Relaxed point defects in ZnMoN2 (P63mc)

Each is one defect in a periodic cell, named by the atoms that it adds and removes. Nearby atoms may have rearranged, and its site needn't be the most stable one. Unless it was free, the lattice is the bulk crystal's, which may come from another functional.

One interstitial Co atom (CoMo18N36Zn18, net moment 0.9 μB), relaxed in r2SCAN with the lattice free:
73
Lattice="4.3795 7.5982 -0.0027 4.3876 -7.6029 -0.0014 0.0053 0.001 -11.4727" pbc="T T T"
Zn 4.393 -0.848 -11.473
N 4.394 -4.231 -10.208
N 2.93 -1.693 -10.195
N 5.856 -1.695 -10.192
N 1.465 0.845 -10.207
N 4.391 0.843 -10.191
N 7.317 0.841 -10.209
N 2.932 3.377 -10.188
N 5.842 3.375 -10.19
N 4.386 5.9 -10.19
Mo 4.398 -5.914 -8.898
Mo 2.924 -3.381 -8.865
Mo 5.86 -3.384 -8.863
Mo 1.466 -0.854 -8.864
Mo 7.322 -0.856 -8.865
Mo 4.393 -0.848 -8.854
Mo 2.931 1.692 -8.862
Mo 5.851 1.694 -8.864
Mo 4.388 4.218 -8.845
N 7.318 0.841 -7.651
N 4.392 -4.212 -7.648
N 2.927 -1.695 -7.645
N 5.858 -1.695 -7.645
N 1.48 0.833 -7.647
N 4.392 0.845 -7.645
N 2.926 3.373 -7.633
N 5.85 3.375 -7.64
N 4.389 5.906 -7.64
Co 4.439 -5.881 -6.411
Zn 4.351 -3.753 -5.751
Zn 1.847 0.575 -5.751
Zn 6.971 0.641 -5.752
Zn 2.932 -1.687 -5.739
Zn 5.854 -1.686 -5.743
Zn 4.394 0.838 -5.743
Zn 5.891 3.348 -5.745
Zn 2.908 3.363 -5.739
Zn 4.385 5.947 -5.744
N 4.388 -5.918 -4.433
N 2.917 -3.355 -4.404
N 5.849 -3.363 -4.43
N 1.482 -0.871 -4.405
N 7.29 -0.868 -4.426
N 4.387 -0.85 -4.409
N 2.942 1.673 -4.43
N 5.823 1.674 -4.426
N 4.384 4.217 -4.449
Mo 4.386 -4.236 -3.11
Mo 2.925 -1.694 -3.076
Mo 5.848 -1.697 -3.088
Mo 1.455 0.842 -3.11
Mo 4.384 0.839 -3.088
Mo 7.314 0.84 -3.116
Mo 2.926 3.375 -3.107
Mo 5.837 3.374 -3.105
Mo 4.381 5.897 -3.105
N 4.389 -5.918 -1.912
N 2.917 -3.393 -1.885
N 5.859 -3.393 -1.894
N 1.45 -0.852 -1.885
N 7.319 -0.855 -1.893
N 4.389 -0.849 -1.875
N 2.921 1.696 -1.893
N 5.849 1.692 -1.893
N 4.38 4.214 -1.892
Zn 4.388 -5.918 -0.043
Zn 2.925 -3.385 -0.011
Zn 5.851 -3.386 -0.015
Zn 7.309 -0.852 -0.016
Zn 1.461 -0.849 -0.01
Zn 2.923 1.688 -0.015
Zn 5.846 1.684 -0.015
Zn 4.381 4.216 -0.008
